Relaxed structures from a DFT study of gaseous c-Si6H12; name: cyclohexasilane

They can include metastable forms and fragments. An ion may have rearranged or come apart. Learned potentials proposed many of the starting structures.

The neutral form of the molecule with SMILES [SiH2]1[SiH2][SiH2][SiH2][SiH2][SiH2]1 (12 H and 6 Si atoms, singlet), relaxed in ωB97X-D3(BJ):
18
pbc="F F F"
Si -2.062 0.701 -0.418
Si -1.16 -1.147 -1.504
Si 0.342 -2.191 -0.067
Si 2.062 -0.703 0.42
Si 1.16 1.148 1.503
Si -0.343 2.191 0.066
H -2.691 0.256 0.856
H -3.108 1.351 -1.255
H -0.43 -0.689 -2.72
H -2.232 -2.09 -1.929
H -0.364 -2.548 1.196
H 0.878 -3.441 -0.674
H 3.105 -1.353 1.26
H 2.694 -0.259 -0.854
H 2.233 2.091 1.925
H 0.432 0.692 2.72
H -0.878 3.441 0.673
H 0.361 2.548 -1.197

The cation of the molecule with SMILES [SiH2]1[SiH2][SiH2][SiH2][SiH2][SiH2]1 (12 H and 6 Si atoms, charge +1, doublet), relaxed in ωB97X-D3(BJ):
18
pbc="F F F"
Si -1.454 -1.108 -0.776
Si 0.202 -2.119 0.578
Si 1.917 -0.538 0.742
Si 1.586 1.089 -0.901
Si -0.512 2.065 -0.568
Si -1.654 0.618 0.919
H -2.798 -1.69 -0.986
H -0.881 -0.564 -2.025
H -0.445 -2.525 1.845
H 0.542 -3.292 -0.272
H 3.207 -1.238 0.538
H 1.849 0.082 2.088
H 2.607 2.158 -0.796
H 1.596 0.466 -2.247
H -1.361 2.232 -1.768
H -0.484 3.296 0.268
H -0.83 0.298 2.103
H -3.086 0.769 1.257

The anion of the molecule with SMILES [SiH2]1[SiH2][SiH2][SiH2][SiH2][SiH2]1 (12 H and 6 Si atoms, charge -1, doublet), relaxed in ωB97X-D3(BJ):
18
pbc="F F F"
Si -2.115 0.6 -0.436
Si -1.467 -1.299 -1.615
Si 0.409 -1.93 -0.242
Si 2.326 -0.779 0.663
Si 1.216 1.061 1.557
Si -0.259 1.946 -0.015
H -2.703 0.238 0.894
H -3.158 1.444 -1.107
H -0.918 -0.75 -2.901
H -2.758 -1.984 -2.058
H -0.291 -2.357 1.019
H 0.945 -3.199 -0.843
H 3.434 -1.124 1.656
H 3.084 -0.202 -0.499
H 2.104 2.171 2.035
H 0.398 0.676 2.752
H -0.719 3.304 0.437
H 0.473 2.185 -1.296

The neutral form of the molecule with SMILES [SiH]1[SiH2][SiH2][SiH2][SiH2][SiH2]1 (11 H and 6 Si atoms, doublet), relaxed in ωB97X-D3(BJ):
17
pbc="F F F"
Si 2.115 -0.798 0.649
Si 0.222 -1.973 1.255
Si -1.384 -1.587 -0.385
Si -1.804 0.701 -0.457
Si 0.125 1.84 -1.087
Si 1.74 1.479 0.55
H 2.68 -1.308 -0.634
H -0.273 -1.447 2.557
H 0.518 -3.424 1.403
H -0.843 -2.029 -1.7
H -2.64 -2.342 -0.117
H -2.21 1.158 0.902
H -2.918 0.998 -1.399
H -0.16 3.29 -1.273
H 0.62 1.29 -2.379
H 2.998 2.216 0.252
H 1.214 1.936 1.865

The cation of the molecule with SMILES [SiH]1[SiH2][SiH2][SiH2][SiH2][SiH2]1 (11 H and 6 Si atoms, charge +1, singlet), relaxed in ωB97X-D3(BJ):
17
pbc="F F F"
Si -0.605 -1.612 0.675
Si -1.758 -1.026 -1.238
Si -1.667 0.77 0.211
Si 0.176 2.185 0.023
Si 1.865 0.708 -0.624
Si 1.692 -1.211 0.695
H -1.324 -2.436 1.669
H -3.085 -1.648 -1.391
H -0.919 -0.884 -2.44
H -2.889 1.075 0.985
H -0.963 -0.156 1.403
H 0.398 2.796 1.355
H -0.15 3.194 -1.011
H 3.201 1.332 -0.49
H 1.592 0.308 -2.028
H 2.086 -0.999 2.108
H 2.351 -2.397 0.1

The anion of the molecule with SMILES [SiH]1[SiH2][SiH2][SiH2][SiH2][SiH2]1 (11 H and 6 Si atoms, charge -1, singlet), relaxed in ωB97X-D3(BJ):
17
pbc="F F F"
Si 2.506 -0.982 0.606
Si 0.413 -1.815 1.23
Si -1.325 -1.581 -0.31
Si -1.808 0.678 -0.576
Si 0.173 1.821 -1
Si 1.76 1.233 0.607
H 2.266 -1.182 -0.89
H -0.131 -1.195 2.487
H 0.418 -3.288 1.542
H -0.923 -2.11 -1.651
H -2.596 -2.302 0.039
H -2.4 1.196 0.697
H -2.842 0.921 -1.633
H -0.134 3.289 -1.093
H 0.629 1.423 -2.368
H 2.861 2.239 0.405
H 1.135 1.656 1.907
